Relaxed point defects in HfScN2 (I41/amd)

Each is one defect in a periodic cell, named by the atoms that it adds and removes. Nearby atoms may have rearranged, and its site needn't be the most stable one. Unless it was free, the lattice is the bulk crystal's, which may come from another functional.

One interstitial H atom (HHf10N20Sc10), relaxed in r2SCAN with the lattice free:
41
Lattice="-2.2539 -6.758 4.5256 9.0159 4.5001 -9.059 4.5077 -9.0083 9.0547" pbc="T T T"
Hf 9.031 2.249 -6.801
N 6.785 0.008 -4.53
Sc 9.03 0.003 -4.542
Sc 4.501 -2.266 -2.295
N 6.773 -2.24 -2.286
Sc 9.042 -2.246 -2.274
N 11.282 -2.246 -2.3
N 4.52 -0.007 -2.276
N 11.357 -4.428 -0.106
Hf 4.524 -4.505 -0.023
N 6.782 -4.502 -0.027
Hf 9.048 -4.533 0.012
N 4.522 -2.255 -0.002
Sc 6.781 -2.259 -0.023
Sc 2.261 -2.245 -0.023
Hf 0.009 0.001 -0.007
H 10.142 -5.629 1.114
Hf 9.044 -6.723 2.218
N 0.015 -4.51 2.229
N 4.516 -4.5 2.236
Hf 4.506 -6.763 2.254
N 6.777 -6.763 2.264
N 11.359 -6.824 2.335
Sc 2.262 -4.504 2.255
Sc 6.772 -4.494 2.259
N 2.185 -4.586 4.431
N 6.766 -9.007 4.52
Sc 9.032 -9.001 4.503
N -0.002 -6.753 4.503
N 9.028 -6.751 4.486
Hf 2.258 -6.746 4.499
N 4.531 -6.749 4.495
Hf 6.768 -6.734 4.505
N 0.016 -9.002 6.801
Hf 2.266 -8.998 6.781
N 4.515 -8.989 6.79
Hf 6.777 -9.011 6.772
N 6.691 -11.171 6.855
N 4.513 -11.256 9.056
Sc 2.244 -11.245 9.053
Sc 2.263 -13.505 11.297
